Relaxed surfaces of Sc3B3N (Cmcm)

Miller indices refer to the conventional cell with roughly a = 3.4 Å, b = 29.4 Å, c = 3.1 Å. A slab's termination, or an adsorbate's site, needn't be the most stable one. Unless it was free, the lattice is the bulk crystal's, which may come from another functional.

A (010) slab (6 B, 2 N and 6 Sc atoms), relaxed in PBEsol with the first 5 atoms held:
14
Lattice="3.1419 0 0 0 3.3742 0 0 0 27.4334" pbc="T T F"
Sc 0.785 1.687 11.851
B 2.356 0 12.764
B 0.785 0 13.65
Sc 2.356 1.687 14.552
B 0.785 0 15.468
N 2.356 0 7.52
Sc 0.785 1.687 7.528
Sc 2.356 0 9.6
N 0.785 1.687 9.667
B 2.356 0 16.36
Sc 0.785 1.687 17.285
B 2.356 0 18.186
B 0.785 0 19.057
Sc 2.356 1.687 19.941
